Relaxed structures: ZnSe/Cd0.1875Mg0.8125S on GaAs(001)

Each layer is strained to the substrate's lattice, and an alloy is one quasirandom cell.

A superlattice of the two layers (Cd4Mg20S24Se24Zn24), relaxed in r2SCAN:
96
Lattice="7.9917 0 0 0 7.9917 0 0 0 34.1533" pbc="T T T"
Zn 3.996 0 0.649
Zn 0 0 0.652
Zn 0 3.996 0.658
Zn 3.996 3.996 0.666
Se 1.997 0 2.068
Se 5.995 0 2.068
Se 1.994 3.996 2.076
Se 5.997 3.996 2.076
Zn 1.995 1.996 3.487
Zn 5.996 1.996 3.487
Zn 1.995 5.996 3.487
Zn 5.996 5.996 3.487
Se 0 1.997 4.905
Se 3.996 1.997 4.9
Se 0 5.994 4.905
Se 3.996 5.994 4.9
Zn 0 0 6.321
Zn 3.996 0 6.318
Zn 0 3.996 6.322
Zn 3.996 3.996 6.318
Se 1.998 0 7.733
Se 5.993 0 7.733
Se 1.999 3.996 7.735
Se 5.993 3.996 7.735
Zn 1.997 1.996 9.15
Zn 5.994 1.996 9.15
Zn 1.997 5.995 9.15
Zn 5.994 5.995 9.15
Se 0 1.996 10.567
Se 3.996 1.993 10.564
Se 0 5.996 10.567
Se 3.996 5.998 10.564
Zn 0 0 11.989
Zn 3.996 0 11.988
Zn 0 3.996 11.981
Zn 3.996 3.996 11.971
Se 1.998 0 13.407
Se 5.994 0 13.407
Se 2.004 3.996 13.389
Se 5.988 3.996 13.389
Zn 2.008 2.005 14.816
Zn 5.984 2.005 14.816
Zn 2.008 5.986 14.816
Zn 5.984 5.986 14.816
Se 3.996 2 16.245
Se 0 2.061 16.214
Se 0 5.93 16.214
Se 3.996 5.992 16.245
Cd 0 0 17.83
Mg 3.996 0 17.807
Mg 3.996 3.996 17.814
Mg 0 3.996 17.861
S 2.015 3.996 19.249
S 5.976 3.996 19.249
S 2.075 0 19.3
S 5.917 0 19.3
Mg 2.034 2.008 20.68
Mg 5.958 2.008 20.68
Mg 2.034 5.984 20.68
Mg 5.958 5.984 20.68
S 0 2 22.013
S 0 5.992 22.013
S 3.996 2.003 22.141
S 3.996 5.989 22.141
Cd 0 0 23.568
Mg 3.996 0 23.554
Cd 0 3.996 23.573
Mg 3.996 3.996 23.552
S 2.063 0 25.046
S 5.928 0 25.046
S 2.068 3.996 25.036
S 5.923 3.996 25.036
Mg 2.024 2.004 26.441
Mg 5.968 2.004 26.441
Mg 2.024 5.988 26.441
Mg 5.968 5.988 26.441
S 0 2.062 27.799
S 0 5.93 27.799
S 3.996 1.999 27.887
S 3.996 5.993 27.887
Cd 0 0 29.282
Mg 3.996 0 29.289
Mg 0 3.996 29.288
Mg 3.996 3.996 29.298
S 1.994 3.996 30.705
S 5.998 3.996 30.705
S 2.058 0 30.762
S 5.934 0 30.762
Mg 2.001 2.012 32.136
Mg 5.991 2.012 32.136
Mg 2.001 5.979 32.136
Mg 5.991 5.979 32.136
S 0 2.001 33.532
S 3.996 2.007 33.543
S 0 5.991 33.532
S 3.996 5.985 33.543
